Relaxed structures: I4/mcm Ta2B(101) on P-3m1 BaMg2As2(0001)

6 cells of Ta2B(101) on 8 of BaMg2As2(0001), with [10-1] along [1-100]; the film is strained by +3.3% and +2.6% in the plane and −1.4% along its normal. The learned potential PET-MAD placed the film on the substrate, for up to three pairs of terminations. DFT then relaxed up to 6 Å on each side of the interface, with the rest of the substrate held and the rest of the film rigid, and the same atoms of each slab alone.

The interface (48 As, 42 B, 24 Ba, 48 Mg and 84 Ta atoms), relaxed in r2SCAN+rVV10:
246
Lattice="0 7.7389 0 -17.8722 0 0 0 0 48" pbc="T T F"
Mg -15.643 1.292 6.951
Mg -11.175 1.292 6.951
Mg -6.707 1.292 6.951
Mg -2.239 1.292 6.951
Mg -13.409 5.161 6.951
Mg -8.941 5.161 6.951
Mg -4.472 5.161 6.951
Mg -0.004 5.161 6.951
As -13.407 2.58 7.528
As -8.939 2.58 7.528
As -4.471 2.58 7.528
As -0.003 2.58 7.528
As -15.641 6.449 7.528
As -11.173 6.449 7.528
As -6.705 6.449 7.528
As -2.237 6.449 7.528
Ba -13.402 0.005 9.725
Ba -8.934 0.005 9.725
Ba -4.466 0.005 9.725
Ba 0.002 0.005 9.725
Ba -15.636 3.874 9.725
Ba -11.168 3.874 9.725
Ba -6.7 3.874 9.725
Ba -2.232 3.874 9.725
As -15.638 1.29 11.831
As -11.17 1.29 11.831
As -6.702 1.29 11.831
As -2.234 1.29 11.831
As -13.404 5.159 11.831
As -8.936 5.159 11.831
As -4.468 5.159 11.831
As 0 5.159 11.831
Mg -13.404 2.58 12.629
Mg -8.936 2.58 12.629
Mg -4.468 2.58 12.629
Mg 0 2.58 12.629
Mg -15.638 6.449 12.629
Mg -11.17 6.449 12.629
Mg -6.702 6.449 12.629
Mg -2.234 6.449 12.629
Mg -15.638 1.29 14.527
Mg -11.17 1.29 14.527
Mg -6.702 1.29 14.527
Mg -2.234 1.29 14.527
Mg -13.404 5.159 14.527
Mg -8.936 5.159 14.527
Mg -4.468 5.159 14.527
Mg 0 5.159 14.527
As -13.404 2.58 15.325
As -8.936 2.58 15.325
As -4.468 2.58 15.325
As 0 2.58 15.325
As -15.638 6.449 15.325
As -11.17 6.449 15.325
As -6.702 6.449 15.325
As -2.234 6.449 15.325
Ba -13.404 0 17.442
Ba -8.936 0 17.442
Ba -4.468 0 17.442
Ba 0 0 17.442
Ba -15.638 3.869 17.442
Ba -11.17 3.869 17.442
Ba -6.702 3.869 17.442
Ba -2.234 3.869 17.442
As -15.638 1.29 19.56
As -11.17 1.29 19.56
As -6.702 1.29 19.56
As -2.234 1.29 19.56
As -13.404 5.159 19.56
As -8.936 5.159 19.56
As -4.468 5.159 19.56
As 0 5.159 19.56
Mg -13.404 2.58 20.358
Mg -8.936 2.58 20.358
Mg -4.468 2.58 20.358
Mg 0 2.58 20.358
Mg -15.638 6.449 20.358
Mg -11.17 6.449 20.358
Mg -6.702 6.449 20.358
Mg -2.234 6.449 20.358
Mg -15.638 1.29 22.255
Mg -11.17 1.29 22.255
Mg -6.702 1.29 22.255
Mg -2.234 1.29 22.255
Mg -13.404 5.159 22.255
Mg -8.936 5.159 22.255
Mg -4.468 5.159 22.255
Mg 0 5.159 22.255
As -13.404 2.58 23.054
As -8.936 2.58 23.054
As -4.468 2.58 23.054
As 0 2.58 23.054
As -15.638 6.449 23.054
As -11.17 6.449 23.054
As -6.702 6.449 23.054
As -2.234 6.449 23.054
Ba -2.279 3.824 25
Ba -17.836 7.709 25.019
Ba -15.547 3.785 25.095
Ba -13.465 0.027 25.174
Ba -6.628 3.908 25.238
Ba -4.588 7.698 25.163
Ba -8.943 0.155 25.345
Ba -11.128 4.046 25.301
As -17.762 4.935 26.905
As -2.29 1.005 26.952
As -4.299 5.023 27.398
As -15.86 1.259 27.485
As -6.714 1.321 27.513
As -13.481 5.134 27.508
As -10.803 1.801 27.643
Mg -1.87 6.261 27.717
Mg -0.419 2.474 27.772
As -9.447 5.739 27.77
Mg -15.892 6.406 27.877
Mg -13.46 2.571 27.98
Mg -8.632 3.208 28.216
Mg -3.672 2.722 28.329
Mg -6.362 6.686 28.389
Mg -11.943 7.064 28.37
Ta -8.579 0.57 29.522
Ta -11.389 4.405 29.514
Ta -2.59 0.523 29.642
Ta -17.58 4.59 29.612
Ta -14.471 0.585 29.717
Ta -5.584 4.365 29.674
Ta -5.645 1.391 30.124
B -1.518 2.81 30.097
Ta -17.409 1.389 30.208
Ta -11.569 1.455 30.21
B -7.527 2.849 30.228
Ta -14.49 5.256 30.168
Ta -8.502 5.275 30.23
Ta -2.69 5.263 30.187
B -16.415 6.636 30.197
B -10.538 6.641 30.229
B -4.549 6.715 30.2
B -13.5 2.763 30.261
Ta -3.626 2.922 31.375
Ta -15.529 2.974 31.422
Ta -9.57 2.956 31.405
Ta -12.56 6.817 31.413
Ta -6.588 6.847 31.398
Ta -0.641 6.825 31.374
B -7.573 1.534 31.549
B -1.562 1.55 31.549
B -16.454 5.41 31.596
B -10.527 5.391 31.558
B -4.6 5.415 31.608
B -13.492 1.55 31.663
Ta -12.427 3.743 32.041
Ta -9.467 7.612 32.02
Ta -6.508 3.712 32.114
Ta -0.547 3.706 32.056
Ta -15.436 7.582 32.082
Ta -3.519 7.588 32.097
Ta -17.506 1.313 33.214
Ta -11.544 1.311 33.228
Ta -5.595 1.305 33.22
Ta -14.514 5.177 33.224
Ta -8.584 5.187 33.212
Ta -2.613 5.177 33.212
B -10.505 3.536 33.639
B -4.539 3.546 33.629
B -16.471 3.553 33.642
B -13.482 7.415 33.642
B -7.53 7.418 33.625
B -1.565 7.423 33.62
Ta -2.563 2.061 33.843
Ta -17.465 5.936 33.843
Ta -14.484 2.074 33.87
Ta -8.531 2.061 33.852
Ta -11.506 5.939 33.861
Ta -5.548 5.932 33.865
Ta -12.517 3.611 35.067
Ta -6.56 3.611 35.067
Ta -0.603 3.611 35.067
Ta -15.496 7.481 35.067
Ta -9.539 7.481 35.067
Ta -3.581 7.481 35.067
B -16.499 2.049 35.382
B -10.541 2.049 35.382
B -4.584 2.049 35.382
B -13.52 5.918 35.382
B -7.562 5.918 35.382
B -1.605 5.918 35.382
Ta -12.52 0.488 35.693
Ta -6.563 0.488 35.693
Ta -0.605 0.488 35.693
Ta -15.499 4.358 35.693
Ta -9.541 4.358 35.693
Ta -3.584 4.358 35.693
Ta -14.483 2.046 36.909
Ta -8.526 2.046 36.909
Ta -2.568 2.046 36.909
Ta -17.462 5.915 36.909
Ta -11.505 5.915 36.909
Ta -5.547 5.915 36.909
B -16.474 0.61 37.09
B -10.516 0.61 37.09
B -4.559 0.61 37.09
B -13.495 4.479 37.09
B -7.537 4.479 37.09
B -1.58 4.479 37.09
Ta -17.523 2.814 37.537
Ta -11.566 2.814 37.537
Ta -5.608 2.814 37.537
Ta -14.544 6.684 37.537
Ta -8.587 6.684 37.537
Ta -2.629 6.684 37.537
Ta -12.432 0.377 38.701
Ta -6.475 0.377 38.701
Ta -0.518 0.377 38.701
Ta -15.411 4.246 38.701
Ta -9.454 4.246 38.701
Ta -3.496 4.246 38.701
B -13.486 2.556 39.152
B -7.529 2.556 39.152
B -1.571 2.556 39.152
B -16.465 6.425 39.152
B -10.507 6.425 39.152
B -4.55 6.425 39.152
Ta -15.542 1.161 39.376
Ta -9.585 1.161 39.376
Ta -3.627 1.161 39.376
Ta -12.563 5.031 39.376
Ta -6.606 5.031 39.376
Ta -0.649 5.031 39.376
B -13.452 1.334 40.607
B -7.495 1.334 40.607
B -1.538 1.334 40.607
Ta -17.539 2.75 40.561
Ta -11.582 2.75 40.561
Ta -5.624 2.75 40.561
B -16.431 5.203 40.607
B -10.474 5.203 40.607
B -4.516 5.203 40.607
Ta -14.56 6.619 40.561
Ta -8.603 6.619 40.561
Ta -2.646 6.619 40.561
Ta -14.52 3.475 41.053
Ta -8.562 3.475 41.053
Ta -2.605 3.475 41.053
Ta -17.498 7.345 41.053
Ta -11.541 7.345 41.053
Ta -5.584 7.345 41.053

The strained slab of I4/mcm Ta2B(101) alone (42 B and 84 Ta atoms), relaxed in r2SCAN+rVV10:
126
Lattice="0 7.7389 0 -17.8722 0 0 0 0 25.6" pbc="T T F"
Ta -14.455 0.611 7.118
Ta -8.498 0.611 7.119
Ta -2.541 0.611 7.118
Ta -17.434 4.481 7.118
Ta -11.477 4.48 7.118
Ta -5.519 4.481 7.118
B -13.46 2.731 7.576
B -7.502 2.731 7.576
B -1.545 2.731 7.576
B -16.438 6.6 7.576
B -10.481 6.6 7.576
B -4.524 6.6 7.576
Ta -17.512 1.387 7.665
Ta -11.555 1.388 7.665
Ta -5.597 1.387 7.665
Ta -14.533 5.257 7.665
Ta -8.576 5.257 7.665
Ta -2.618 5.257 7.665
Ta -15.518 2.941 8.789
Ta -9.561 2.941 8.789
Ta -3.604 2.941 8.789
Ta -12.54 6.81 8.789
Ta -6.582 6.81 8.789
Ta -0.625 6.81 8.789
B -13.489 1.52 9.063
B -7.531 1.52 9.063
B -1.574 1.52 9.063
B -16.467 5.39 9.063
B -10.51 5.39 9.063
B -4.553 5.39 9.063
Ta -12.449 3.715 9.463
Ta -6.492 3.715 9.463
Ta -0.535 3.715 9.463
Ta -15.428 7.584 9.463
Ta -9.471 7.584 9.463
Ta -3.513 7.584 9.463
Ta -17.485 1.316 10.639
Ta -11.527 1.316 10.639
Ta -5.57 1.316 10.639
Ta -14.506 5.185 10.639
Ta -8.549 5.185 10.639
Ta -2.591 5.185 10.639
B -16.453 3.573 11.035
B -10.495 3.573 11.035
B -4.538 3.573 11.035
B -13.474 7.443 11.035
B -7.516 7.443 11.035
B -1.559 7.443 11.035
Ta -14.478 2.073 11.278
Ta -8.521 2.073 11.278
Ta -2.564 2.073 11.278
Ta -17.457 5.943 11.278
Ta -11.5 5.943 11.278
Ta -5.542 5.943 11.278
Ta -12.505 3.609 12.489
Ta -6.547 3.609 12.489
Ta -0.59 3.609 12.489
Ta -15.483 7.479 12.489
Ta -9.526 7.479 12.489
Ta -3.568 7.479 12.489
B -16.486 2.046 12.804
B -10.528 2.046 12.804
B -4.571 2.046 12.804
B -13.507 5.916 12.804
B -7.55 5.916 12.804
B -1.593 5.916 12.804
Ta -12.507 0.486 13.115
Ta -6.55 0.486 13.115
Ta -0.592 0.486 13.115
Ta -15.486 4.356 13.115
Ta -9.529 4.356 13.115
Ta -3.571 4.356 13.115
Ta -14.471 2.043 14.331
Ta -8.513 2.043 14.331
Ta -2.556 2.043 14.331
Ta -17.449 5.913 14.331
Ta -11.492 5.913 14.331
Ta -5.534 5.913 14.331
B -16.461 0.608 14.512
B -10.503 0.608 14.512
B -4.546 0.608 14.512
B -13.482 4.477 14.512
B -7.525 4.477 14.512
B -1.567 4.477 14.512
Ta -17.51 2.812 14.96
Ta -11.553 2.812 14.96
Ta -5.595 2.812 14.96
Ta -14.531 6.682 14.96
Ta -8.574 6.682 14.96
Ta -2.617 6.682 14.96
Ta -12.42 0.374 16.123
Ta -6.462 0.374 16.123
Ta -0.505 0.374 16.123
Ta -15.399 4.244 16.123
Ta -9.441 4.244 16.123
Ta -3.484 4.244 16.123
B -13.473 2.553 16.574
B -7.516 2.553 16.574
B -1.558 2.553 16.574
B -16.452 6.423 16.574
B -10.495 6.423 16.574
B -4.537 6.423 16.574
Ta -15.53 1.159 16.798
Ta -9.572 1.159 16.798
Ta -3.615 1.159 16.798
Ta -12.551 5.028 16.798
Ta -6.593 5.028 16.798
Ta -0.636 5.028 16.798
B -13.44 1.331 18.029
B -7.482 1.331 18.029
B -1.525 1.331 18.029
Ta -17.526 2.747 17.983
Ta -11.569 2.747 17.983
Ta -5.612 2.747 17.983
B -16.418 5.201 18.029
B -10.461 5.201 18.029
B -4.504 5.201 18.029
Ta -14.547 6.617 17.983
Ta -8.59 6.617 17.983
Ta -2.633 6.617 17.983
Ta -14.507 3.473 18.475
Ta -8.55 3.473 18.475
Ta -2.592 3.473 18.475
Ta -17.486 7.342 18.475
Ta -11.528 7.342 18.475
Ta -5.571 7.342 18.475
